Relaxed point defects in Cu2CdSiTe4 (I-42m)

Each is one defect in a periodic cell, named by the atoms that it adds and removes. Nearby atoms may have rearranged, and its site needn't be the most stable one. Unless it was free, the lattice is the bulk crystal's, which may come from another functional.

Cu in place of one Si atom (Cd6Cu13Si5Te24, charge -2, atomic moments summing to 0.8 μB), relaxed in r2SCAN+rVV10:
48
Lattice="3.0581 -9.1744 -5.8923 3.0581 9.1744 -5.8923 9.1744 -3.0581 5.8923" pbc="T T T"
Cd 6.091 0.007 -11.713
Cu 6.049 -3.048 -8.857
Te 7.501 -4.671 -7.487
Te 4.715 -1.385 -7.501
Te 10.785 -1.421 -7.489
Te 7.507 1.397 -7.491
Te 4.706 4.673 -7.475
Cd 9.11 2.989 -5.966
Si 6.104 -6.085 -5.905
Cu 6.115 -0.006 -5.906
Si 12.201 -0.005 -5.9
Si 6.104 6.105 -5.881
Cd 9.061 -2.983 -5.812
Cd 3.149 2.973 -5.792
Te 7.541 -7.517 -4.359
Te 10.801 -4.703 -4.351
Te 4.724 -4.657 -4.331
Te 13.621 -1.365 -4.273
Te 4.752 1.36 -4.252
Te 10.822 1.411 -4.298
Te 7.516 4.688 -4.301
Te 4.717 7.521 -4.276
Te 7.486 -1.363 -4.246
Cu 6.115 -9.118 -2.954
Cu 3.127 -6.098 -2.963
Cu 9.176 -6.119 -2.96
Cu 12.243 -3.104 -2.977
Cu 6.183 -3.061 -2.918
Cu 9.206 -0.071 -2.938
Cu 3.068 0.041 -2.922
Cu 6.065 3.052 -2.929
Cu 9.166 6.118 -2.949
Te 10.568 -7.773 -1.581
Te 4.453 -1.684 -1.598
Te 10.646 -1.674 -1.557
Te 1.612 1.638 -1.557
Te 7.79 1.647 -1.645
Te 10.592 4.471 -1.575
Te 7.782 -4.502 -1.548
Cd 12.282 -6.051 -0.109
Cd 6.125 0.003 -0.07
Si 9.2 -3.068 0.002
Si 9.155 3.047 -0.015
Te 10.572 1.633 1.549
Te 10.606 -4.465 1.6
Te 7.765 -1.648 1.57
Cu 9.171 0.003 2.949
Cu 9.194 -6.117 2.951

Cd in place of one Te atom (Cd7Cu12Si6Te23, charge -2), relaxed in r2SCAN+rVV10:
48
Lattice="3.0581 -9.1744 -5.8923 3.0581 9.1744 -5.8923 9.1744 -3.0581 5.8923" pbc="T T T"
Te 7.662 -1.434 -10.015
Cu 6.037 -2.988 -8.742
Cd 7.252 1.063 -8.047
Te 7.543 -4.703 -7.565
Te 10.765 -1.485 -7.531
Te 4.691 4.644 -7.492
Te 4.521 -1.549 -7.297
Cd 8.756 2.739 -6.498
Si 6.124 -6.085 -5.958
Cd 9.099 -3.058 -5.877
Cd 15.231 -3.024 -5.865
Si 6.119 -0.027 -5.941
Si 12.116 -0.062 -5.812
Cd 3.092 3.007 -5.843
Si 6.031 6.064 -5.747
Te 10.61 1.515 -4.481
Te 7.667 -7.39 -4.41
Te 4.831 -4.583 -4.369
Te 7.61 4.533 -4.444
Te 10.889 -4.618 -4.305
Te 7.503 -1.426 -4.252
Te 4.685 1.322 -4.252
Te 13.784 -1.373 -4.156
Cu 6.429 -9.153 -3.187
Cu 3.168 -5.875 -3.072
Cu 9.194 0.019 -2.975
Cu 12.136 2.926 -2.975
Cu 6.139 3.027 -2.99
Cu 9.124 6.004 -2.99
Cu 9.268 -6.02 -2.924
Cu 12.329 -3.032 -2.853
Cu 3.04 -0.068 -2.893
Cu 6.205 -3.058 -2.816
Te 10.485 -7.858 -1.589
Te 10.592 -1.627 -1.581
Te 1.63 1.636 -1.591
Te 7.765 1.633 -1.576
Te 10.592 4.431 -1.568
Te 7.782 -4.533 -1.489
Te 4.415 -1.739 -1.527
Cd 6.109 -0.07 -0.056
Si 9.171 -3.057 0
Si 9.156 3.062 0.018
Cd 12.007 -6.228 0.06
Te 7.747 -1.672 1.604
Te 10.593 1.673 1.594
Te 10.498 -4.475 1.663
Cu 9.167 0.005 2.942

Cd in place of one Te atom (Cd7Cu12Si6Te23, charge -4), relaxed in r2SCAN+rVV10:
48
Lattice="3.0581 -9.1744 -5.8923 3.0581 9.1744 -5.8923 9.1744 -3.0581 5.8923" pbc="T T T"
Te 7.614 -1.121 -9.726
Cu 6.038 -2.893 -8.73
Cd 6.943 1.222 -7.905
Te 10.65 -1.453 -7.847
Te 4.673 4.758 -7.49
Te 4.414 -1.65 -7.202
Cd 9.11 2.319 -6.551
Si 6.191 -6.104 -6.004
Cd 9.141 -2.958 -6.045
Si 12.232 -0.397 -5.959
Si 5.966 -0.032 -5.916
Cd 3.146 3.029 -5.919
Cd 15.165 -3.034 -5.717
Si 6.045 6.008 -5.554
Te 7.778 4.24 -4.672
Te 10.861 1.312 -4.48
Te 7.695 -7.425 -4.447
Te 4.942 -4.601 -4.377
Te 10.886 -4.552 -4.386
Te 7.501 -1.413 -4.329
Te 4.602 1.318 -4.196
Te 13.853 -1.365 -3.913
Cu 9.019 5.936 -3.186
Cu 3.131 -5.691 -3.105
Cu 6.201 3.022 -3.068
Cu 9.293 -5.984 -3.007
Cu 9.221 0.004 -3.04
Cu 12.074 3.005 -2.943
Cu 12.311 -3.088 -2.779
Cu 6.223 -3 -2.798
Cu 2.985 -0.076 -2.8
Cu 6.251 -8.606 -2.741
Te 4.502 4.481 -1.764
Te 10.459 -7.87 -1.656
Te 10.569 -1.638 -1.573
Te 7.798 1.618 -1.605
Te 10.533 4.537 -1.568
Te 7.794 -4.543 -1.524
Te 4.404 -1.77 -1.495
Te 1.562 1.646 -1.54
Cd 6.135 -0.109 -0.091
Si 9.18 -3.094 -0.004
Si 9.169 3.081 -0.013
Cd 11.932 -6.423 0.172
Te 7.769 -1.698 1.595
Te 10.646 1.71 1.553
Te 10.502 -4.494 1.673
Cu 9.192 0.052 2.893

Cd in place of one Te atom (Cd7Cu12Si6Te23, charge -3, atomic moments summing to 0.6 μB), relaxed in r2SCAN+rVV10:
48
Lattice="3.0581 -9.1744 -5.8923 3.0581 9.1744 -5.8923 9.1744 -3.0581 5.8923" pbc="T T T"
Cd 6.092 -0.042 -11.675
Te 7.702 -1.193 -9.766
Cu 6.059 -2.896 -8.745
Cd 6.975 1.188 -7.974
Te 10.733 -1.453 -7.699
Te 4.685 4.671 -7.506
Te 4.45 -1.609 -7.241
Cd 9.077 2.383 -6.611
Si 6.188 -6.108 -5.991
Cd 9.123 -2.991 -5.986
Si 12.17 -0.199 -5.885
Si 5.971 0.013 -5.926
Cd 3.105 3.029 -5.877
Si 6.027 6.014 -5.632
Te 7.738 4.329 -4.634
Te 7.692 -7.44 -4.442
Te 4.916 -4.626 -4.356
Te 10.868 -4.594 -4.359
Te 10.761 1.406 -4.441
Te 7.485 -1.396 -4.337
Te 4.615 1.34 -4.191
Te 13.78 -1.43 -4.098
Cu 3.044 -5.766 -3.229
Cu 9.058 5.941 -3.116
Cu 9.266 -6.014 -2.98
Cu 9.186 -0.004 -3.008
Cu 6.184 3.057 -3.05
Cu 12.124 2.981 -2.931
Cu 12.285 -3.086 -2.807
Cu 6.224 -3.01 -2.828
Cu 3.014 -0.086 -2.814
Cu 6.311 -8.676 -2.728
Te 4.495 4.491 -1.733
Te 10.484 -7.847 -1.608
Te 10.572 -1.63 -1.574
Te 1.598 1.636 -1.555
Te 7.776 1.631 -1.599
Te 10.561 4.485 -1.563
Te 7.792 -4.525 -1.525
Te 4.407 -1.782 -1.509
Cd 6.13 -0.113 -0.096
Si 9.182 -3.086 0
Si 9.161 3.066 0
Cd 11.992 -6.343 0.16
Te 7.763 -1.697 1.598
Te 10.618 1.707 1.595
Te 10.509 -4.483 1.677
Cu 9.175 0.021 2.926

Cd in place of one Si atom (Cd7Cu12Si5Te24, charge -2), loosely relaxed in r2SCAN+rVV10:
48
Lattice="3.0581 -9.1744 -5.8923 3.0581 9.1744 -5.8923 9.1744 -3.0581 5.8923" pbc="T T T"
Cu 6.074 -3.112 -8.936
Te 4.611 -1.504 -7.66
Te 7.633 1.514 -7.645
Te 7.484 -4.652 -7.466
Te 10.802 -1.421 -7.498
Te 4.705 4.693 -7.479
Si 6.098 -6.073 -5.894
Cd 9.102 -3.006 -5.857
Cd 6.108 0.001 -5.894
Si 12.2 -0.005 -5.901
Cd 9.136 3.003 -5.907
Si 6.114 6.108 -5.889
Cd 15.242 -3.065 -5.803
Cd 3.126 3.004 -5.833
Te 7.573 -7.503 -4.391
Te 10.776 -4.727 -4.39
Te 4.725 -4.62 -4.339
Te 13.599 -1.37 -4.27
Te 10.831 1.404 -4.286
Te 7.525 4.707 -4.298
Te 4.725 7.511 -4.288
Te 7.632 -1.488 -4.133
Te 4.615 1.495 -4.112
Cu 6.179 -9.149 -3.024
Cu 9.177 -6.118 -2.957
Cu 3.085 -6.047 -3.016
Cu 12.182 -3.099 -3.034
Cu 6.175 -3.11 -2.859
Cu 9.253 -0.03 -2.876
Cu 6.096 3.128 -2.879
Cu 3.001 0.017 -2.845
Te 7.783 1.657 -1.655
Te 10.557 -7.781 -1.587
Te 4.467 -1.678 -1.595
Te 10.586 4.466 -1.571
Te 7.805 -4.526 -1.507
Te 10.655 -1.688 -1.54
Te 1.573 1.653 -1.506
Cd 12.241 -6.068 -0.091
Cd 6.15 -0.002 -0.074
Si 9.215 -3.071 0.018
Si 9.149 3.037 -0.019
Te 10.544 1.597 1.515
Te 10.607 -4.472 1.619
Te 7.771 -1.656 1.574
Cu 6.12 -3.055 2.947
Cu 9.183 -6.112 2.957
Cu 9.162 -0.005 2.955

Cd in place of one Si atom (Cd7Cu12Si5Te24, charge -1, atomic moments summing to 0.8 μB), loosely relaxed in r2SCAN+rVV10:
48
Lattice="3.0581 -9.1744 -5.8923 3.0581 9.1744 -5.8923 9.1744 -3.0581 5.8923" pbc="T T T"
Cd 6.071 -0.004 -11.697
Cu 6.073 -3.111 -8.94
Te 4.599 -1.512 -7.654
Te 7.637 1.515 -7.634
Te 7.486 -4.644 -7.47
Te 10.794 -1.419 -7.503
Te 4.703 4.68 -7.481
Si 6.098 -6.08 -5.907
Cd 9.106 -2.998 -5.858
Cd 6.105 0.004 -5.909
Si 12.197 -0.006 -5.906
Cd 9.139 3.01 -5.898
Si 6.108 6.1 -5.889
Cd 3.133 3.009 -5.826
Te 7.573 -7.499 -4.393
Te 10.777 -4.728 -4.385
Te 4.729 -4.627 -4.341
Te 13.602 -1.369 -4.269
Te 10.834 1.407 -4.287
Te 7.524 4.707 -4.296
Te 4.725 7.514 -4.286
Te 7.622 -1.481 -4.124
Te 4.622 1.487 -4.1
Cu 6.18 -9.14 -3.029
Cu 9.177 -6.117 -2.958
Cu 3.093 -6.049 -3.019
Cu 12.178 -3.096 -3.038
Cu 6.175 -3.108 -2.865
Cu 9.254 -0.028 -2.885
Cu 6.098 3.125 -2.882
Cu 3.01 0.01 -2.841
Te 10.554 -7.782 -1.591
Te 4.468 -1.686 -1.585
Te 7.785 1.657 -1.644
Te 10.592 4.471 -1.574
Te 7.801 -4.527 -1.513
Te 10.663 -1.686 -1.538
Te 1.571 1.647 -1.521
Cd 12.227 -6.078 -0.078
Cd 6.15 -0.007 -0.067
Si 9.208 -3.07 0.017
Si 9.159 3.045 -0.026
Te 10.542 1.599 1.523
Te 10.606 -4.469 1.618
Te 7.77 -1.656 1.577
Cu 6.119 -3.054 2.947
Cu 9.187 -6.112 2.956
Cu 9.158 -0.004 2.954

Si in place of one Cu atom (Cd6Cu11Si7Te24, charge +3), relaxed in r2SCAN+rVV10:
48
Lattice="3.0581 -9.1744 -5.8923 3.0581 9.1744 -5.8923 9.1744 -3.0581 5.8923" pbc="T T T"
Cu 6.131 -3.075 -8.838
Te 4.717 -1.446 -7.495
Te 10.819 -1.417 -7.469
Te 7.561 1.399 -7.478
Te 7.486 -4.712 -7.441
Te 4.66 4.69 -7.438
Si 6.132 -6.217 -5.924
Cd 9.167 -3.077 -5.878
Si 6.01 -0.022 -5.85
Te 7.575 -7.486 -4.297
Te 4.702 -4.655 -4.345
Te 10.889 -4.668 -4.323
Te 7.492 -1.405 -4.323
Te 13.629 -1.448 -4.34
Te 4.712 1.434 -4.254
Te 10.773 1.381 -4.298
Te 4.749 7.467 -4.289
Te 7.523 4.678 -4.235
Cu 6.174 -9.169 -3.028
Si 3.05 -6.106 -2.958
Cu 9.234 -6.059 -2.971
Cu 3.048 0.005 -2.954
Cu 12.25 -3.068 -2.87
Cu 6.114 -3.041 -2.897
Cu 9.125 -0.026 -2.931
Cu 6.109 3.059 -2.859
Te 10.591 -7.774 -1.651
Te 7.789 -4.463 -1.627
Te 10.547 -1.67 -1.605
Te 4.468 -1.622 -1.592
Te 1.622 1.641 -1.625
Te 7.78 1.65 -1.581
Te 10.606 4.454 -1.594
Si 9.132 -9.081 -0.054
Cd 12.091 -6.035 -0.071
Cd 0.109 -0.096 -0.058
Cd 6.182 -6.005 0.043
Si 9.145 -3.053 0.003
Si 3.177 -3.048 0.04
Cd 6.147 0.004 0.002
Si 9.194 3.056 -0.006
Cd 12.12 -0.122 0.079
Te 10.557 -4.441 1.603
Te 7.759 -1.657 1.59
Te 10.594 1.667 1.595
Cu 9.153 -6.143 2.889
Cu 9.181 -0.005 2.9
Cu 6.127 -3.057 2.952

Si in place of one Cd atom (Cd5Cu12Si7Te24, charge +1, atomic moments summing to 0.6 μB), relaxed in r2SCAN+rVV10:
48
Lattice="3.0581 -9.1744 -5.8923 3.0581 9.1744 -5.8923 9.1744 -3.0581 5.8923" pbc="T T T"
Si 6.121 0.01 -11.665
Cu 6.124 -3.039 -8.855
Cu 9.141 -0.013 -8.868
Cu 6.09 3.013 -8.883
Te 7.465 -4.764 -7.504
Te 4.711 -1.411 -7.492
Te 10.797 -1.419 -7.507
Te 7.507 1.401 -7.482
Te 4.72 4.675 -7.492
Si 6.066 -6.143 -5.864
Cd 9.129 -3.077 -5.921
Si 6.1 -0.002 -5.885
Cd 3.059 3.046 -5.881
Cd 9.169 3.053 -5.885
Te 13.613 -1.418 -4.403
Te 4.705 7.51 -4.392
Te 7.518 -7.527 -4.313
Te 4.697 -4.709 -4.295
Te 10.819 -4.69 -4.311
Te 7.527 -1.4 -4.31
Te 4.712 1.413 -4.274
Te 10.834 1.437 -4.275
Te 7.553 4.717 -4.268
Cu 9.172 -6.111 -2.961
Cu 6.128 -3.053 -2.952
Cu 12.253 -3.056 -2.962
Cu 9.177 0.004 -2.954
Cu 3.034 -0.01 -2.941
Cu 6.131 3.065 -2.935
Te 10.568 -7.767 -1.613
Te 7.757 -4.481 -1.608
Te 4.482 -1.649 -1.604
Te 10.6 -1.642 -1.609
Te 7.834 1.708 -1.608
Te 1.54 1.526 -1.537
Te 10.715 4.579 -1.494
Si 9.111 -9.124 -0.04
Cd 12.232 -6.127 -0.024
Si 3.116 -3.103 -0.031
Si 9.185 -3.068 -0.038
Cd 6.138 0.037 -0.036
Si 9.205 3.082 0.051
Te 7.781 -1.648 1.54
Te 10.585 -4.468 1.559
Te 10.583 1.634 1.625
Cu 9.205 -6.081 2.984
Cu 6.177 -3.041 2.967
Cu 9.16 -0.045 2.973

Cd in place of one Cu atom (Cd17Cu31Si16Te64, charge +1), relaxed in r2SCAN+rVV10:
128
Lattice="0 -12.2326 -11.7845 -12.2326 0 -11.7845 12.2326 0 -11.7845" pbc="T T T"
Te 1.562 -10.939 -30.919
Cd -3.132 -9.234 -29.372
Te 4.726 -10.85 -27.852
Te -1.392 -10.831 -27.851
Te 1.394 -7.512 -27.849
Cu -6.11 -9.182 -26.524
Cu 0.003 -9.173 -26.495
Cu -3.055 -6.112 -26.505
Cu 3.063 -6.112 -26.503
Te -4.467 -10.583 -25.161
Te 1.654 -10.585 -25.154
Te 7.748 -10.582 -25.182
Te -1.651 -7.764 -25.154
Te 4.472 -7.764 -25.157
Te 1.648 -4.466 -25.156
Cd 6.106 -12.229 -23.553
Si -9.132 -9.199 -23.621
Si -3.06 -9.176 -23.574
Si 3.059 -9.171 -23.573
Cd -6.114 -6.119 -23.553
Cd 6.11 -6.104 -23.559
Cd -0.002 -12.228 -23.549
Cd 0 -6.118 -23.549
Te 10.465 -10.717 -22.118
Te -7.766 -10.569 -21.976
Te -1.657 -10.572 -21.977
Te 4.458 -10.575 -21.978
Te -4.457 -7.769 -21.979
Te 1.656 -7.774 -21.977
Te 7.767 -7.774 -21.976
Te -1.656 -4.459 -21.976
Te 4.456 -4.458 -21.975
Te 1.658 -1.669 -21.983
Cu -3.054 -12.231 -20.625
Cu 3.059 -12.23 -20.622
Cu -6.106 -9.173 -20.625
Cu 0.001 -9.174 -20.623
Cu 6.11 -9.173 -20.624
Cd 12.232 -9.167 -20.614
Cu -9.12 -6.071 -20.575
Cu -3.055 -6.116 -20.623
Cu 3.057 -6.117 -20.625
Cu -6.115 -3.058 -20.611
Cu 0.002 -3.063 -20.623
Cu -3.102 -0.046 -20.586
Te -4.704 -10.825 -19.273
Te 1.409 -10.824 -19.271
Te 7.511 -10.827 -19.267
Te -7.505 -7.527 -19.262
Te -1.406 -7.524 -19.272
Te 4.707 -7.524 -19.274
Te -4.703 -4.707 -19.271
Te 1.41 -4.71 -19.271
Te 7.511 -4.687 -19.263
Te -1.403 -1.413 -19.274
Te 4.723 -1.429 -19.261
Te 10.668 -7.404 -19.127
Cd -3.056 -9.17 -17.673
Cd 3.055 -9.173 -17.672
Si -6.107 -6.105 -17.676
Si -0.005 -6.114 -17.688
Si 6.108 -6.114 -17.69
Cd -9.167 -3.052 -17.658
Cd -3.066 -3.06 -17.66
Cd 3.05 -3.063 -17.668
Cd -9.107 -9.117 -17.586
Si -12.212 -6.07 -17.639
Si -0.023 -0.041 -17.643
Te -1.405 -10.832 -16.094
Te 4.714 -10.827 -16.094
Te -4.712 -7.519 -16.091
Te 1.404 -7.512 -16.095
Te 7.505 -7.496 -16.07
Te -7.521 -4.714 -16.084
Te -1.402 -4.71 -16.089
Te 4.714 -4.71 -16.09
Te 10.83 -4.696 -16.063
Te -4.71 -1.4 -16.086
Te 1.401 -1.415 -16.066
Te 7.516 -1.403 -16.089
Cu 0.002 -9.174 -14.755
Cu -3.063 -12.228 -14.741
Cu -6.12 -9.166 -14.739
Cu -3.06 -6.112 -14.739
Cu 3.063 -6.118 -14.741
Cu -12.222 -3.052 -14.725
Cu -6.114 -3.057 -14.731
Cu -0.006 -3.061 -14.726
Cu 6.117 -3.058 -14.732
Cu -3.059 -0.001 -14.723
Cu 3.056 -0.005 -14.72
Te 1.651 -10.575 -13.4
Te -1.648 -7.773 -13.399
Te 4.484 -7.767 -13.4
Te -4.466 -4.47 -13.378
Te 1.666 -4.456 -13.397
Te 7.762 -4.468 -13.374
Te 4.47 -1.653 -13.374
Te 10.566 -1.66 -13.396
Te -7.763 -1.645 -13.379
Te -1.645 -1.647 -13.371
Si -3.103 -9.147 -11.837
Cd -0.056 -6.047 -11.847
Si -9.165 -3.063 -11.799
Si 3.056 -3.053 -11.788
Si 9.173 -3.065 -11.789
Si -3.07 -3.048 -11.8
Cd -12.178 -0.066 -11.849
Cd -6.113 -0.004 -11.778
Te 1.772 -7.625 -10.334
Te -1.655 -4.438 -10.2
Te 4.477 -4.444 -10.2
Te -4.459 -1.652 -10.193
Te 1.657 -1.653 -10.191
Te 7.756 -1.671 -10.201
Cu -3.1 -6.061 -8.885
Cu -6.116 -3.056 -8.852
Cu -9.123 -0.046 -8.883
Cu 0.003 -3.048 -8.835
Te 1.407 -4.704 -7.488
Te -1.408 -1.406 -7.484
Te 4.706 -1.409 -7.487
Cd -3.054 -3.05 -5.882
Si -6.11 0 -5.904
Si 0.002 0.001 -5.902
Si 6.107 -0.011 -5.894
Te 1.402 -1.401 -4.304
Cu 3.062 -0.001 -2.956

One Cu vacancy (Cd16Cu31Si16Te64, charge -1), relaxed in r2SCAN+rVV10:
127
Lattice="0 -12.2326 -11.7845 -12.2326 0 -11.7845 12.2326 0 -11.7845" pbc="T T T"
Cu 3.011 -12.174 -32.347
Te 1.251 -10.78 -31.125
Si 6.099 -12.225 -29.463
Cd 2.957 -9.221 -29.519
Te -1.407 -10.842 -27.888
Te 4.679 -10.808 -27.9
Te 1.389 -7.501 -27.886
Cu -9.177 -12.224 -26.502
Cu 3.056 -12.23 -26.521
Cu -0.003 -9.176 -26.537
Cu 6.097 -9.174 -26.527
Te -4.467 -10.588 -25.16
Te 1.641 -10.582 -25.167
Te 7.736 -10.589 -25.171
Te -1.652 -7.771 -25.169
Te 4.452 -7.763 -25.164
Te 1.645 -4.46 -25.161
Si -3.064 -9.171 -23.579
Si 3.049 -9.177 -23.578
Si 9.156 -9.213 -23.56
Cd -0.011 -6.113 -23.567
Cd 6.096 -6.115 -23.551
Si 3.034 -3.041 -23.565
Cd -6.125 -12.227 -23.548
Cd 12.174 -12.141 -23.475
Te -7.779 -10.579 -21.983
Te -1.662 -10.576 -21.98
Te 4.455 -10.572 -21.976
Te -4.468 -7.772 -21.979
Te 1.648 -7.768 -21.982
Te 7.76 -7.763 -21.988
Te -1.659 -4.457 -21.982
Te 4.446 -4.448 -21.978
Te 1.647 -1.628 -21.97
Te 10.598 -10.431 -21.902
Cu 9.224 -12.197 -20.671
Cu -6.128 -9.174 -20.62
Cu -0.003 -9.174 -20.621
Cu 6.12 -9.173 -20.617
Cu 9.205 -6.173 -20.563
Cu -3.06 -6.115 -20.623
Cu 3.057 -6.116 -20.62
Cu 6.11 -3.056 -20.612
Cu -0.004 -3.048 -20.624
Te -4.712 -10.821 -19.261
Te 1.406 -10.825 -19.263
Te 7.543 -10.825 -19.274
Te 10.963 -7.569 -19.341
Te -7.554 -7.532 -19.27
Te -1.415 -7.528 -19.263
Te 4.701 -7.529 -19.26
Te -4.718 -4.713 -19.266
Te 1.403 -4.706 -19.268
Te 7.525 -4.722 -19.273
Te -1.42 -1.414 -19.257
Te 4.695 -1.391 -19.273
Si 6.121 -12.22 -17.691
Cd -3.07 -9.174 -17.652
Cd 3.051 -9.174 -17.651
Cd 9.249 -9.125 -17.738
Si -6.138 -6.129 -17.69
Si -0.004 -6.117 -17.679
Si 6.115 -6.119 -17.678
Si 12.186 -6.114 -17.699
Cd -3.066 -3.062 -17.663
Cd 9.153 -3.059 -17.661
Cd 3.056 -3.05 -17.664
Si 0.027 -0.003 -17.696
Te -1.405 -10.827 -16.077
Te 4.714 -10.832 -16.083
Te -4.726 -7.513 -16.082
Te 1.393 -7.518 -16.076
Te 7.539 -7.533 -16.115
Te -7.522 -4.712 -16.089
Te -1.411 -4.722 -16.081
Te 4.71 -4.715 -16.085
Te 10.821 -4.691 -16.078
Te -4.725 -1.4 -16.086
Te 1.398 -1.418 -16.074
Te 7.507 -1.393 -16.082
Cu -0.003 -9.173 -14.707
Cu 6.129 -9.173 -14.742
Cu -9.187 -6.111 -14.74
Cu -3.064 -6.122 -14.717
Cu 3.053 -6.113 -14.72
Cu 9.17 -6.116 -14.737
Cu -6.12 -3.059 -14.728
Cu -0.001 -3.075 -14.716
Cu 6.113 -3.058 -14.728
Cu -3.058 -0.002 -14.736
Cu 9.173 -0.001 -14.719
Te 1.656 -10.578 -13.354
Te -1.668 -7.773 -13.353
Te 4.485 -7.762 -13.387
Te -4.473 -4.466 -13.37
Te 7.766 -4.465 -13.374
Te -7.771 -1.653 -13.372
Te -1.657 -1.658 -13.376
Te 4.457 -1.654 -13.373
Te 1.624 -4.498 -13.341
Te 10.598 -1.621 -13.343
Si 3.057 -9.133 -11.775
Cd 6.102 -6.107 -11.769
Si -3.054 -3.071 -11.779
Si 3.046 -3.068 -11.79
Si 9.171 -3.048 -11.792
Cd -0.008 -0.002 -11.781
Cd 6.112 -0.006 -11.767
Cd 0.034 -6.2 -11.689
Te -1.666 -4.483 -10.182
Te 4.439 -4.465 -10.183
Te -4.464 -1.659 -10.194
Te 1.646 -1.655 -10.198
Te 7.78 -1.649 -10.186
Te 1.615 -7.912 -10.118
Cu 3.005 -6.161 -8.884
Cu -0.005 -3.066 -8.839
Cu 6.112 -3.057 -8.843
Cu -3.062 0 -8.835
Cu 3.056 -0.002 -8.839
Te 1.408 -4.708 -7.476
Te -1.414 -1.414 -7.481
Te 4.705 -1.408 -7.479
Cd 3.041 -3.056 -5.881
Si -0.011 0.001 -5.894
Te 1.399 -1.39 -4.295
Cu -0.005 -3.041 -2.932

Cu in place of one Cd atom (Cd15Cu33Si16Te64, charge -1), relaxed in r2SCAN+rVV10:
128
Lattice="0 -12.2326 -11.7845 -12.2326 0 -11.7845 12.2326 0 -11.7845" pbc="T T T"
Te 1.405 -10.831 -31.055
Cd 3.043 -9.185 -29.449
Te -1.406 -10.83 -27.871
Te 4.718 -10.83 -27.869
Te 1.401 -7.512 -27.867
Cu 0.001 -9.174 -26.515
Cu 6.122 -9.177 -26.503
Cu 3.057 -6.112 -26.501
Te -4.473 -10.59 -25.153
Te 1.649 -10.586 -25.157
Te 7.781 -10.588 -25.158
Te -1.646 -7.765 -25.154
Te 1.647 -4.454 -25.158
Te 4.472 -7.764 -25.149
Si -3.061 -9.176 -23.576
Si 3.058 -9.176 -23.571
Si 9.234 -9.236 -23.552
Cd -0.001 -6.093 -23.554
Si 2.997 -3.001 -23.55
Cu -0.001 -0.001 -23.563
Cd 6.114 -6.118 -23.516
Te 10.708 -10.705 -22.102
Te 1.526 -1.529 -22.101
Te -7.79 -10.575 -21.971
Te -1.658 -10.577 -21.976
Te 4.466 -10.58 -21.981
Te -4.466 -7.771 -21.986
Te 1.654 -7.769 -21.979
Te 7.803 -7.804 -21.984
Te -1.657 -4.447 -21.973
Te 4.43 -4.431 -21.982
Cu 9.223 -12.204 -20.667
Cu 12.198 -9.214 -20.661
Cu 0.032 -3.018 -20.664
Cu 3.017 -0.038 -20.661
Cu -6.121 -9.176 -20.627
Cu 0 -9.173 -20.619
Cu 6.124 -9.176 -20.621
Cu -3.058 -6.115 -20.63
Cu 3.059 -6.111 -20.621
Cu 9.175 -6.124 -20.622
Cu 6.109 -3.059 -20.62
Te -4.712 -10.826 -19.265
Te 1.413 -10.823 -19.265
Te 7.544 -10.833 -19.284
Te -7.528 -7.529 -19.265
Te -1.41 -7.524 -19.266
Te 4.71 -7.526 -19.268
Te 10.826 -7.543 -19.279
Te -4.708 -4.711 -19.267
Te 1.404 -4.694 -19.28
Te 7.526 -4.71 -19.266
Te -1.406 -1.41 -19.268
Te 4.691 -1.408 -19.279
Si 6.117 -12.223 -17.684
Cd -3.053 -9.186 -17.656
Cd 3.061 -9.172 -17.653
Cd 9.165 -9.173 -17.669
Si -6.12 -6.119 -17.681
Si 0.009 -6.118 -17.683
Si 6.116 -6.118 -17.68
Si 12.218 -6.118 -17.681
Cd -3.055 -3.052 -17.665
Cd 3.06 -3.066 -17.667
Si -0.002 -0.002 -17.685
Si 6.113 -0.014 -17.681
Cd 9.168 -3.063 -17.649
Te -1.396 -10.834 -16.079
Te 4.702 -10.837 -16.072
Te -4.715 -7.52 -16.083
Te 1.398 -7.53 -16.073
Te 7.517 -7.517 -16.079
Te -7.521 -4.715 -16.083
Te -1.405 -4.722 -16.085
Te 4.718 -4.716 -16.079
Te 10.838 -4.699 -16.069
Te -4.722 -1.404 -16.084
Te 1.403 -1.405 -16.085
Te 7.534 -1.393 -16.069
Cu 3.016 -12.197 -14.685
Cu 0.04 -9.216 -14.688
Cu 6.112 -9.177 -14.727
Cu -3.058 -6.122 -14.718
Cu 3.057 -6.121 -14.726
Cu 9.178 -6.111 -14.727
Cu -6.121 -3.059 -14.718
Cu 0 -3.062 -14.731
Cu 6.126 -3.055 -14.727
Cu 12.205 -3.012 -14.681
Cu -3.062 -0.001 -14.729
Cu 3.06 -0.001 -14.729
Cu 9.222 -0.029 -14.682
Te -1.648 -7.785 -13.378
Te 4.439 -7.796 -13.371
Te -4.473 -4.474 -13.364
Te 1.644 -4.474 -13.369
Te 7.794 -4.442 -13.372
Te -1.65 -1.653 -13.373
Te -7.783 -1.65 -13.376
Te 4.472 -1.649 -13.37
Te 1.529 -10.705 -13.249
Te 10.703 -1.531 -13.246
Si 3.001 -9.231 -11.808
Cd -0.006 -6.146 -11.77
Cd 6.113 -6.117 -11.805
Si -3.062 -3.061 -11.786
Si 3.056 -3.061 -11.792
Si 9.227 -3.006 -11.808
Cd -6.149 -0.001 -11.767
Cd -0.004 -0.002 -11.769
Cd 6.142 -0.004 -11.769
Te 1.655 -7.787 -10.189
Te -1.655 -4.466 -10.196
Te 4.462 -4.465 -10.201
Te -4.467 -1.655 -10.196
Te 1.656 -1.658 -10.192
Te 7.787 -1.659 -10.187
Cu 3.058 -6.121 -8.844
Cu -0.002 -3.061 -8.834
Cu 6.119 -3.059 -8.844
Cu -3.06 -0.002 -8.835
Cu 3.062 -0.001 -8.836
Te 1.409 -4.714 -7.481
Te -1.413 -1.415 -7.479
Te 4.712 -1.412 -7.481
Cd 3.046 -3.051 -5.872
Si -0.002 -0.001 -5.894
Te 1.398 -1.396 -4.295
